Relaxed crystal structures

Y7Ni4SbF32 (Cm), relaxed in r2SCAN+U:
{"group": "Cm", "cell": {"a": 9.081, "b": 14.083, "c": 9.487, "beta": 109.08}, "sites": [["Y", "2a", 0, 0, 0], ["Y", "2a", 0.1299, 0, 0.6507], ["Y", "2a", 0.5107, 0, 0.9995], ["Y", "4b", 0.0077, 0.2504, 0.4935], ["Y", "4b", 0.1335, 0.2508, 0.141], ["Ni", "2a", 0.3157, 0, 0.3199], ["Ni", "2a", 0.8218, 0, 0.3233], ["Ni", "4b", 0.3224, 0.2492, 0.8175], ["Sb", "2a", 0.6409, 0, 0.6393], ["F", "2a", 0.1941, 0, 0.9027], ["F", "2a", 0.2051, 0, 0.4629], ["F", "2a", 0.3904, 0, 0.758], ["F", "2a", 0.4346, 0, 0.1853], ["F", "2a", 0.6972, 0, 0.4575], ["F", "2a", 0.7284, 0, 0.9254], ["F", "2a", 0.8978, 0, 0.7337], ["F", "2a", 0.9491, 0, 0.2005], ["F", "4b", 0.1707, 0.157, 0.6828], ["F", "4b", 0.1826, 0.097, 0.1764], ["F", "4b", 0.1867, 0.4045, 0.1821], ["F", "4b", 0.2036, 0.2713, 0.9509], ["F", "4b", 0.2057, 0.3467, 0.656], ["F", "4b", 0.2203, 0.249, 0.3978], ["F", "4b", 0.4206, 0.2528, 0.2374], ["F", "4b", 0.4408, 0.225, 0.6844], ["F", "4b", 0.4439, 0.1544, 0.9748], ["F", "4b", 0.4497, 0.4043, 0.4699], ["F", "4b", 0.4565, 0.0968, 0.4541], ["F", "4b", 0.4679, 0.3445, 0.9525]]}

Y7Ni4ScF32 (Cm), relaxed in r2SCAN+U:
{"group": "Cm", "cell": {"a": 9.1, "b": 13.96, "c": 9.344, "beta": 108.56}, "sites": [["Y", "2a", 0, 0, 0], ["Y", "2a", 0.1207, 0, 0.6488], ["Y", "2a", 0.5004, 0, 0.996], ["Y", "4b", 0.1158, 0.2495, 0.151], ["Y", "4b", 0.4986, 0.2483, 0.5038], ["Ni", "2a", 0.3102, 0, 0.3248], ["Ni", "2a", 0.8049, 0, 0.3301], ["Ni", "4b", 0.3056, 0.2534, 0.8258], ["Sc", "2a", 0.6068, 0, 0.6471], ["F", "2a", 0.1811, 0, 0.4503], ["F", "2a", 0.22, 0, 0.9059], ["F", "2a", 0.4141, 0, 0.7351], ["F", "2a", 0.4349, 0, 0.1936], ["F", "2a", 0.6911, 0, 0.4793], ["F", "2a", 0.7024, 0, 0.8883], ["F", "2a", 0.9215, 0, 0.1892], ["F", "2a", 0.9245, 0, 0.7494], ["F", "4b", 0.1651, 0.3546, 0.6874], ["F", "4b", 0.1749, 0.4036, 0.1809], ["F", "4b", 0.1764, 0.0952, 0.1782], ["F", "4b", 0.1839, 0.1561, 0.673], ["F", "4b", 0.1843, 0.2369, 0.9575], ["F", "4b", 0.2074, 0.2497, 0.4082], ["F", "4b", 0.4079, 0.2474, 0.2471], ["F", "4b", 0.4292, 0.2659, 0.6955], ["F", "4b", 0.4311, 0.3466, 0.9809], ["F", "4b", 0.4403, 0.4034, 0.4709], ["F", "4b", 0.4421, 0.0928, 0.4779], ["F", "4b", 0.4469, 0.1551, 0.9646]]}

CaY8Ni3F32 (C2/m), relaxed in r2SCAN+U:
{"group": "C2/m", "cell": {"a": 9.337, "b": 14.066, "c": 9.491, "beta": 108.14}, "sites": [["Ca", "2a", 0, 0, 0], ["Y", "4i", 0.2104, 0, 0.6712], ["Y", "4i", 0.3184, 0, 0.3269], ["Y", "8j", 0.198, 0.2515, 0.1792], ["Ni", "2b", 0, 0.5, 0], ["Ni", "4h", 0, 0.2472, 0.5], ["F", "4i", 0.1225, 0, 0.8452], ["F", "4i", 0.1255, 0, 0.4272], ["F", "4i", 0.3706, 0, 0.1237], ["F", "4i", 0.4139, 0, 0.5847], ["F", "8j", 0.1056, 0.2465, 0.9254], ["F", "8j", 0.1179, 0.249, 0.3644], ["F", "8j", 0.1255, 0.4038, 0.1489], ["F", "8j", 0.1278, 0.3439, 0.6415], ["F", "8j", 0.1363, 0.1522, 0.6444], ["F", "8j", 0.1452, 0.0995, 0.163]]}

Y8Ni3SnF32 (C2/m), relaxed in r2SCAN+U:
{"group": "C2/m", "cell": {"a": 9.875, "b": 13.978, "c": 9.391, "beta": 107.08}, "sites": [["Y", "4i", 0.1704, 0, 0.6706], ["Y", "4i", 0.272, 0, 0.3267], ["Y", "8j", 0.2102, 0.2486, 0.1835], ["Ni", "2a", 0, 0, 0], ["Ni", "4h", 0, 0.2563, 0.5], ["Sn", "2b", 0, 0.5, 0], ["F", "4i", 0.0774, 0, 0.4109], ["F", "4i", 0.1218, 0, 0.8768], ["F", "4i", 0.3448, 0, 0.5664], ["F", "4i", 0.3897, 0, 0.1769], ["F", "8j", 0.1099, 0.2527, 0.357], ["F", "8j", 0.1165, 0.2571, 0.9334], ["F", "8j", 0.1251, 0.159, 0.636], ["F", "8j", 0.128, 0.0967, 0.147], ["F", "8j", 0.1425, 0.3491, 0.6402], ["F", "8j", 0.1645, 0.4013, 0.1709]]}

LaY7Ni4F32 (Cm), relaxed in r2SCAN+U:
{"group": "Cm", "cell": {"a": 9.059, "b": 14.175, "c": 9.514, "beta": 108.92}, "sites": [["La", "2a", 0, 0, 0], ["Y", "2a", 0.117, 0, 0.6425], ["Y", "2a", 0.4959, 0, 0.9951], ["Y", "2a", 0.6145, 0, 0.6478], ["Y", "4b", 0.1159, 0.2516, 0.1529], ["Y", "4b", 0.4902, 0.2511, 0.5054], ["Ni", "2a", 0.3102, 0, 0.3266], ["Ni", "2a", 0.8021, 0, 0.3263], ["Ni", "4b", 0.3006, 0.2474, 0.8287], ["F", "2a", 0.1873, 0, 0.4558], ["F", "2a", 0.2179, 0, 0.8935], ["F", "2a", 0.4073, 0, 0.7381], ["F", "2a", 0.4163, 0, 0.1806], ["F", "2a", 0.6768, 0, 0.4535], ["F", "2a", 0.7018, 0, 0.9023], ["F", "2a", 0.9006, 0, 0.7298], ["F", "2a", 0.9275, 0, 0.2007], ["F", "4b", 0.1557, 0.3448, 0.6938], ["F", "4b", 0.1706, 0.4048, 0.1788], ["F", "4b", 0.1763, 0.1007, 0.1952], ["F", "4b", 0.179, 0.1539, 0.6721], ["F", "4b", 0.1834, 0.2205, 0.9629], ["F", "4b", 0.2033, 0.2533, 0.4095], ["F", "4b", 0.4044, 0.2501, 0.2499], ["F", "4b", 0.4198, 0.2698, 0.6954], ["F", "4b", 0.42, 0.3384, 0.9889], ["F", "4b", 0.4376, 0.4046, 0.4697], ["F", "4b", 0.4394, 0.0972, 0.4712], ["F", "4b", 0.4544, 0.1542, 0.9597]]}

LuY7Ni4F32 (Cm), relaxed in r2SCAN+U:
{"group": "Cm", "cell": {"a": 9.071, "b": 14.06, "c": 9.421, "beta": 108.88}, "sites": [["Lu", "2a", 0, 0, 0], ["Y", "2a", 0.1176, 0, 0.6507], ["Y", "2a", 0.4995, 0, 0.0015], ["Y", "2a", 0.6193, 0, 0.6494], ["Y", "4b", 0.1182, 0.2495, 0.148], ["Y", "4b", 0.4993, 0.2496, 0.4999], ["Ni", "2a", 0.3077, 0, 0.3244], ["Ni", "2a", 0.8098, 0, 0.3238], ["Ni", "4b", 0.3093, 0.2507, 0.8244], ["F", "2a", 0.1861, 0, 0.4578], ["F", "2a", 0.2056, 0, 0.9079], ["F", "2a", 0.4078, 0, 0.7458], ["F", "2a", 0.4317, 0, 0.194], ["F", "2a", 0.6888, 0, 0.4577], ["F", "2a", 0.7099, 0, 0.9054], ["F", "2a", 0.9095, 0, 0.7476], ["F", "2a", 0.9296, 0, 0.1881], ["F", "4b", 0.1719, 0.1542, 0.6824], ["F", "4b", 0.1752, 0.095, 0.1754], ["F", "4b", 0.1765, 0.4037, 0.1789], ["F", "4b", 0.1818, 0.3463, 0.674], ["F", "4b", 0.1872, 0.2592, 0.9564], ["F", "4b", 0.2087, 0.249, 0.4043], ["F", "4b", 0.4085, 0.2499, 0.2434], ["F", "4b", 0.4309, 0.2416, 0.6922], ["F", "4b", 0.436, 0.1541, 0.9745], ["F", "4b", 0.441, 0.0957, 0.4708], ["F", "4b", 0.4409, 0.4036, 0.4708], ["F", "4b", 0.4464, 0.3482, 0.9657]]}

Y8ZnNi3F32 (C2/m), relaxed in r2SCAN+U:
{"group": "C2/m", "cell": {"a": 9.088, "b": 14.101, "c": 9.447, "beta": 108.79}, "sites": [["Y", "4i", 0.1905, 0, 0.6754], ["Y", "4i", 0.3105, 0, 0.3249], ["Y", "8j", 0.1912, 0.2502, 0.1761], ["Zn", "2a", 0, 0, 0], ["Ni", "2b", 0, 0.5, 0], ["Ni", "4h", 0, 0.2499, 0.5], ["F", "4i", 0.1006, 0, 0.4202], ["F", "4i", 0.1209, 0, 0.8676], ["F", "4i", 0.3778, 0, 0.1321], ["F", "4i", 0.4, 0, 0.5807], ["F", "8j", 0.1002, 0.2499, 0.9201], ["F", "8j", 0.1221, 0.2501, 0.3677], ["F", "8j", 0.1311, 0.346, 0.6455], ["F", "8j", 0.1318, 0.1536, 0.6463], ["F", "8j", 0.1326, 0.4041, 0.1464], ["F", "8j", 0.134, 0.0969, 0.1492]]}

Y8MgNi3F32 (C2/m), relaxed in r2SCAN+U:
{"group": "C2/m", "cell": {"a": 9.089, "b": 14.078, "c": 9.431, "beta": 108.91}, "sites": [["Y", "4i", 0.1899, 0, 0.6767], ["Y", "4i", 0.3095, 0, 0.3246], ["Y", "8j", 0.1903, 0.2495, 0.1756], ["Mg", "2a", 0, 0, 0], ["Ni", "2b", 0, 0.5, 0], ["Ni", "4h", 0, 0.2499, 0.5], ["F", "4i", 0.1001, 0, 0.4198], ["F", "4i", 0.1196, 0, 0.8679], ["F", "4i", 0.3793, 0, 0.1333], ["F", "4i", 0.3996, 0, 0.5804], ["F", "8j", 0.1, 0.2498, 0.9195], ["F", "8j", 0.1217, 0.2497, 0.3676], ["F", "8j", 0.1322, 0.0954, 0.1437], ["F", "8j", 0.1323, 0.154, 0.6464], ["F", "8j", 0.1323, 0.3462, 0.6464], ["F", "8j", 0.1329, 0.4037, 0.1455]]}
